Relaxed structures: R-3m RbNdSe2(0001) on I4/mmm Bi2O2Se(103)

6 cells of RbNdSe2(0001) on 3 of Bi2O2Se(103), with [1-210] along [3-1-1]; the film is strained by +2.2% and −1.8% in the plane and −0.1% along its normal. The learned potential PET-MAD placed the film on the substrate, for up to three pairs of terminations. DFT then relaxed up to 6 Å on each side of the interface, with the rest of the substrate held and the rest of the film rigid, and the same atoms of each slab alone.

The interface (48 Bi, 18 Nd, 48 O, 18 Rb and 60 Se atoms), relaxed in r2SCAN+rVV10:
192
Lattice="1.9422 8.4443 0 -11.6535 0 0 0 0 60.48" pbc="T T F"
O -9.74 6.685 6.951
O -5.855 6.685 6.951
O -1.971 6.685 6.951
Bi -9.734 4.446 7.48
Bi -5.85 4.446 7.48
Bi -1.965 4.446 7.48
Se -7.782 1.991 7.745
Se -3.897 1.991 7.745
Se -0.012 1.991 7.745
Bi -7.849 7.522 7.784
Bi -3.964 7.522 7.784
Bi -0.08 7.522 7.784
O -7.789 5.377 8.289
O -3.905 5.377 8.289
O -0.021 5.377 8.289
O -9.721 4.138 9.675
O -5.836 4.138 9.675
O -1.952 4.138 9.675
Bi -9.716 1.848 10.078
Bi -5.831 1.848 10.078
Bi -1.946 1.848 10.078
Se -9.685 7.634 10.308
Se -5.801 7.634 10.308
Se -1.916 7.634 10.308
Bi -7.78 4.982 10.628
Bi -3.896 4.982 10.628
Bi -0.011 4.982 10.628
O -7.777 2.798 11.096
O -3.892 2.798 11.096
O -0.008 2.798 11.096
O -9.711 1.405 12.46
O -5.827 1.405 12.46
O -1.942 1.405 12.46
Bi -7.769 7.597 12.995
Bi -3.884 7.597 12.995
Bi 0 7.597 12.995
Se -9.711 4.957 13.163
Se -5.827 4.957 13.163
Se -1.942 4.957 13.163
Bi -7.769 2.318 13.33
Bi -3.884 2.318 13.33
Bi 0 2.318 13.33
O -7.769 0.065 13.866
O -3.884 0.065 13.866
O 0 0.065 13.866
O -7.769 7.169 15.271
O -3.885 7.169 15.271
O 0 7.169 15.271
Bi -7.769 4.916 15.807
Bi -3.884 4.916 15.807
Bi 0 4.916 15.807
Se -9.711 2.277 15.974
Se -5.827 2.277 15.974
Se -1.942 2.277 15.974
Bi -9.711 8.082 16.142
Bi -5.827 8.082 16.142
Bi -1.942 8.082 16.142
O -9.711 5.829 16.677
O -5.827 5.829 16.677
O -1.942 5.829 16.677
O -7.769 4.489 18.083
O -3.885 4.489 18.083
O 0 4.489 18.083
Bi -7.769 2.236 18.619
Bi -3.884 2.236 18.619
Bi 0 2.236 18.619
Se -7.769 8.041 18.786
Se -3.884 8.041 18.786
Se 0 8.041 18.786
Bi -9.711 5.402 18.953
Bi -5.827 5.402 18.953
Bi -1.942 5.402 18.953
O -9.711 3.149 19.489
O -5.827 3.149 19.489
O -1.942 3.149 19.489
O -7.769 1.809 20.895
O -3.884 1.809 20.895
O 0 1.809 20.895
Bi -9.711 8 21.43
Bi -5.827 8 21.43
Bi -1.942 8 21.43
Se -7.769 5.361 21.597
Se -3.884 5.361 21.597
Se 0 5.361 21.597
Bi -9.711 2.721 21.765
Bi -5.827 2.721 21.765
Bi -1.942 2.721 21.765
O -9.711 0.469 22.3
O -5.827 0.469 22.3
O -1.942 0.469 22.3
O -9.707 7.54 23.691
O -1.959 7.514 23.7
O -5.83 7.553 23.691
Bi -9.72 5.308 24.202
Bi -1.962 5.295 24.194
Bi -5.873 5.39 24.182
Se 0.035 2.621 24.413
Se -7.723 2.682 24.429
Se -3.792 2.641 24.531
Bi -9.757 0.091 24.566
Bi -3.844 8.441 24.648
Bi 0.006 8.426 24.633
O -0.029 6.133 25.099
O -7.787 6.25 25.112
O -3.886 6.173 25.149
O -9.725 4.875 26.43
O -1.981 4.804 26.522
O -5.891 4.928 26.48
Bi -6.165 2.811 26.892
Bi -2.382 2.625 27.025
Bi -9.803 2.733 27.015
Se -9.727 8.234 27.119
Se -5.817 8.193 27.147
Se -1.984 8.333 27.11
Bi -0.018 5.642 27.298
Bi -3.964 5.798 27.344
Bi -7.8 6.245 27.316
O -4.079 3.526 27.881
O -7.889 3.378 28.001
O 0.199 3.595 28.015
Rb -5.906 1.808 30.264
Rb -9.213 4.467 30.33
Rb -0.554 7.746 30.314
Se -7.388 6.474 32.339
Se -8.33 2.265 32.436
Se -4.137 3.669 32.385
Se 0.074 5.154 32.392
Se -3.13 7.922 32.372
Se -0.862 0.932 32.463
Nd -2.417 5.525 33.934
Nd -5.651 8.311 33.935
Nd -3.358 1.343 34.023
Nd -10.818 2.743 33.998
Nd -6.59 4.139 33.988
Nd -9.82 6.98 33.998
Se -10.031 0.37 35.601
Se -5.868 1.743 35.6
Se -1.636 3.203 35.614
Se -9.079 4.597 35.615
Se -4.872 5.99 35.59
Se -0.681 7.383 35.603
Rb -0.88 0.787 37.937
Rb -8.326 2.195 37.937
Rb -4.117 3.602 37.937
Rb 0.091 5.01 37.937
Rb -7.354 6.417 37.937
Rb -3.146 7.824 37.937
Se -3.361 1.274 40.29
Se -10.807 2.682 40.29
Se -6.598 4.089 40.29
Se -2.39 5.496 40.29
Se -9.836 6.904 40.29
Se -5.627 8.311 40.29
Nd -10.052 0.318 41.895
Nd -5.844 1.726 41.895
Nd -1.635 3.133 41.895
Nd -9.081 4.541 41.895
Nd -4.872 5.948 41.895
Nd -0.664 7.355 41.895
Se -0.881 0.772 43.504
Se -8.326 2.179 43.504
Se -4.118 3.586 43.504
Se 0.091 4.994 43.504
Se -7.355 6.401 43.504
Se -3.147 7.809 43.504
Rb -3.362 1.257 45.855
Rb -10.807 2.664 45.855
Rb -6.599 4.071 45.855
Rb -2.391 5.479 45.855
Rb -9.836 6.886 45.855
Rb -5.628 8.294 45.855
Se -10.051 0.336 48.208
Se -5.843 1.743 48.208
Se -1.635 3.151 48.208
Se -9.08 4.558 48.208
Se -4.872 5.965 48.208
Se -0.664 7.373 48.208
Nd -8.337 2.165 49.84
Nd 0.079 4.979 49.84
Nd -3.158 7.794 49.84
Nd -0.863 0.792 49.879
Nd -4.1 3.607 49.879
Nd -7.337 6.422 49.879
Se -3.366 1.213 51.52
Se -10.806 2.621 51.488
Se -6.603 4.028 51.52
Se -2.389 5.435 51.488
Se -9.84 6.843 51.52
Se -5.627 8.25 51.488
Rb -5.861 1.625 53.548
Rb -9.098 4.44 53.548
Rb -0.681 7.255 53.548

The strained slab of R-3m RbNdSe2(0001) alone (18 Nd, 18 Rb and 36 Se atoms), relaxed in r2SCAN+rVV10:
72
Lattice="1.9422 8.4443 0 -11.6535 0 0 0 0 38.4" pbc="T T F"
Rb -5.819 1.879 7.662
Rb -9.057 4.69 7.662
Rb -0.635 7.506 7.662
Se -0.877 0.868 9.687
Se -8.308 2.287 9.652
Se -4.114 3.683 9.687
Se 0.109 5.101 9.653
Se -7.352 6.497 9.686
Se -3.128 7.916 9.651
Nd -10.815 2.702 11.244
Nd -2.398 5.517 11.243
Nd -5.635 8.332 11.242
Nd -3.335 1.335 11.306
Nd -6.572 4.15 11.306
Nd -9.809 6.965 11.307
Se -10.024 0.369 12.878
Se -5.848 1.742 12.881
Se -1.608 3.184 12.878
Se -9.085 4.558 12.882
Se -4.845 5.999 12.877
Se -0.669 7.372 12.881
Rb -0.866 0.778 15.228
Rb -8.311 2.186 15.228
Rb -4.103 3.593 15.228
Rb 0.106 5.001 15.228
Rb -7.34 6.408 15.228
Rb -3.132 7.815 15.228
Se -3.347 1.265 17.58
Se -10.792 2.672 17.58
Se -6.584 4.08 17.58
Se -2.376 5.487 17.58
Se -9.821 6.895 17.58
Se -5.613 8.302 17.58
Nd -10.037 0.309 19.186
Nd -5.829 1.717 19.186
Nd -1.621 3.124 19.186
Nd -9.066 4.532 19.186
Nd -4.858 5.939 19.186
Nd -0.65 7.346 19.186
Se -0.866 0.763 20.794
Se -8.311 2.17 20.794
Se -4.103 3.577 20.794
Se 0.105 4.985 20.794
Se -7.34 6.392 20.794
Se -3.132 7.8 20.794
Rb -3.347 1.248 23.145
Rb -10.793 2.655 23.145
Rb -6.584 4.062 23.145
Rb -2.376 5.47 23.145
Rb -9.821 6.877 23.145
Rb -5.613 8.285 23.145
Se -10.037 0.327 25.498
Se -5.829 1.734 25.498
Se -1.62 3.142 25.498
Se -9.065 4.549 25.498
Se -4.857 5.956 25.498
Se -0.649 7.364 25.498
Nd -8.322 2.156 27.13
Nd 0.094 4.97 27.13
Nd -3.143 7.785 27.13
Nd -0.849 0.783 27.169
Nd -4.086 3.598 27.169
Nd -7.323 6.413 27.169
Se -3.352 1.204 28.811
Se -10.791 2.612 28.778
Se -6.589 4.019 28.811
Se -2.375 5.426 28.778
Se -9.826 6.834 28.811
Se -5.612 8.241 28.778
Rb -5.846 1.616 30.839
Rb -9.083 4.431 30.839
Rb -0.667 7.246 30.839
